Relaxed crystal structures

Cu3Ni(OH)6Cl2 (R-3m), relaxed in r2SCAN:
{"group": "R-3m", "cell": {"a": 6.853, "c": 13.742}, "sites": [["Cu", "9d", 0.5, 0, 0.5], ["Ni", "3a", 0, 0, 0], ["O", "18h", 0.1259, 0.8741, 0.1046], ["H", "18h", 0.1326, 0.8674, 0.5916], ["Cl", "6c", 0, 0, 0.3101]]}

Li3Cu2SbO6 (C2/m), relaxed in r2SCAN:
{"group": "C2/m", "cell": {"a": 5.532, "b": 8.664, "c": 5.395, "beta": 116}, "sites": [["Sb", "2a", 0, 0, 0], ["Cu", "4g", 0, 0.3334, 0], ["O", "8j", 0.2187, 0.164, 0.2518], ["O", "4i", 0.2579, 0.5, 0.1985], ["Li", "2d", 0, 0.5, 0.5], ["Li", "4h", 0, 0.179, 0.5]]}

Li3Cu2SbO6 (C2/c), relaxed in r2SCAN:
{"group": "C2/c", "cell": {"a": 5.683, "b": 8.582, "c": 9.827, "beta": 91.01}, "sites": [["Sb", "4e", 0, 0.0894, 0.25], ["Cu", "4e", 0, 0.4235, 0.25], ["Cu", "4e", 0, 0.7524, 0.25], ["O", "8f", 0.9033, 0.2553, 0.3763], ["O", "8f", 0.9013, 0.9214, 0.3743], ["O", "8f", 0.3243, 0.0877, 0.3445], ["Li", "4d", 0.25, 0.25, 0.5], ["Li", "8f", 0.2888, 0.5923, 0.5195]]}

CuMg2O3 (C2/m), relaxed in r2SCAN:
{"group": "C2/m", "cell": {"a": 9.259, "b": 4.11, "c": 3.036, "beta": 102.63}, "sites": [["Cu", "2a", 0, 0, 0], ["O", "2b", 0, 0.5, 0], ["O", "4i", 0.1734, 0, 0.7178], ["Mg", "4i", 0.6677, 0, 0.6675]]}

Li4Cu3Ti2O9 (C2/m), relaxed in r2SCAN:
{"group": "C2/m", "cell": {"a": 9.696, "b": 2.842, "c": 12.863, "beta": 100.79}, "sites": [["Cu", "2a", 0, 0, 0], ["Cu", "4i", 0.892, 0, 0.5575], ["Ti", "4i", 0.4289, 0, 0.7733], ["Li", "4i", 0.1849, 0, 0.862], ["Li", "4i", 0.665, 0, 0.6626], ["O", "4i", 0.5584, 0, 0.9135], ["O", "4i", 0.814, 0, 0.814], ["O", "4i", 0.0432, 0, 0.7294], ["O", "4i", 0.3043, 0, 0.6266], ["O", "2d", 0, 0.5, 0.5]]}

Li3Cu2SbO6 (Fddd), relaxed in r2SCAN:
{"group": "Fddd", "origin": 1, "cell": {"a": 9.467, "b": 5.713, "c": 17.073}, "sites": [["Sb", "8a", 0, 0, 0], ["Li", "8b", 0, 0, 0.5], ["Cu", "16g", 0, 0, 0.1699], ["Li", "16g", 0, 0, 0.3393], ["O", "16e", 0.2167, 0, 0], ["O", "32h", 0.9955, 0.2388, 0.0829]]}

Li3Cu2SbO6 (C2/c), relaxed in r2SCAN:
{"group": "C2/c", "cell": {"a": 5.481, "b": 8.642, "c": 9.766, "beta": 93.7}, "sites": [["Li", "4e", 0, 0.0964, 0.25], ["Cu", "4e", 0, 0.4172, 0.25], ["Sb", "4e", 0, 0.7564, 0.25], ["Cu", "4d", 0.25, 0.25, 0.5], ["Li", "8f", 0.2636, 0.5822, 0.4998], ["O", "8f", 0.8276, 0.2592, 0.3525], ["O", "8f", 0.3813, 0.0897, 0.371], ["O", "8f", 0.3873, 0.4062, 0.3854]]}

Li3Cu2TaO6 (C2/c), relaxed in r2SCAN:
{"group": "C2/c", "cell": {"a": 5.456, "b": 8.632, "c": 9.72, "beta": 93.2}, "sites": [["Li", "4e", 0, 0.0961, 0.25], ["Cu", "4e", 0, 0.4171, 0.25], ["Ta", "4e", 0, 0.7568, 0.25], ["Cu", "4d", 0.25, 0.25, 0.5], ["Li", "8f", 0.2632, 0.5809, 0.5023], ["O", "8f", 0.8287, 0.2579, 0.3529], ["O", "8f", 0.379, 0.087, 0.3708], ["O", "8f", 0.39, 0.4073, 0.385]]}

Li3Mg2TaO6 (C2/c), no spin, relaxed in r2SCAN:
{"group": "C2/c", "cell": {"a": 5.079, "b": 9.034, "c": 9.863, "beta": 101.81}, "sites": [["Li", "4e", 0, 0.0867, 0.25], ["Mg", "4e", 0, 0.4245, 0.25], ["Ta", "4e", 0, 0.7531, 0.25], ["Mg", "4d", 0.25, 0.25, 0.5], ["Li", "8f", 0.255, 0.5768, 0.5017], ["O", "8f", 0.8668, 0.2599, 0.3684], ["O", "8f", 0.3861, 0.0956, 0.3674], ["O", "8f", 0.3754, 0.4046, 0.3716]]}

Li4Cu2NiO5 (C2/m), relaxed in r2SCAN:
{"group": "C2/m", "cell": {"a": 5.739, "b": 2.898, "c": 12.722, "beta": 89.4}, "sites": [["Ni", "2a", 0, 0, 0], ["O", "4i", 0.3108, 0, 0.0861], ["Cu", "4i", 0.7506, 0, 0.189], ["O", "4i", 0.1766, 0, 0.2906], ["Li", "4i", 0.4844, 0, 0.337], ["Li", "4i", 0.1686, 0, 0.4468], ["O", "2d", 0, 0.5, 0.5]]}

Li6Cu5CoO12 (C2/m), relaxed in r2SCAN:
{"group": "C2/m", "cell": {"a": 9.601, "b": 2.716, "c": 17.173, "beta": 88.72}, "sites": [["Co", "2a", 0, 0, 0], ["Cu", "4i", 0.461, 0, 0.1509], ["Cu", "4i", -0.0023, 0, 0.3319], ["Cu", "2d", 0, 0.5, 0.5], ["O", "4i", 0.6257, 0, 0.975], ["O", "4i", 0.0686, 0, 0.1045], ["O", "4i", 0.6212, 0, 0.3109], ["O", "4i", 0.125, 0, 0.4812], ["O", "4i", 0.6257, 0, 0.6463], ["O", "4i", 0.1536, 0, 0.8126], ["Li", "4i", 0.2641, 0, 0.9251], ["Li", "4i", 0.2543, 0, 0.2613], ["Li", "4i", 0.2496, 0, 0.5808]]}
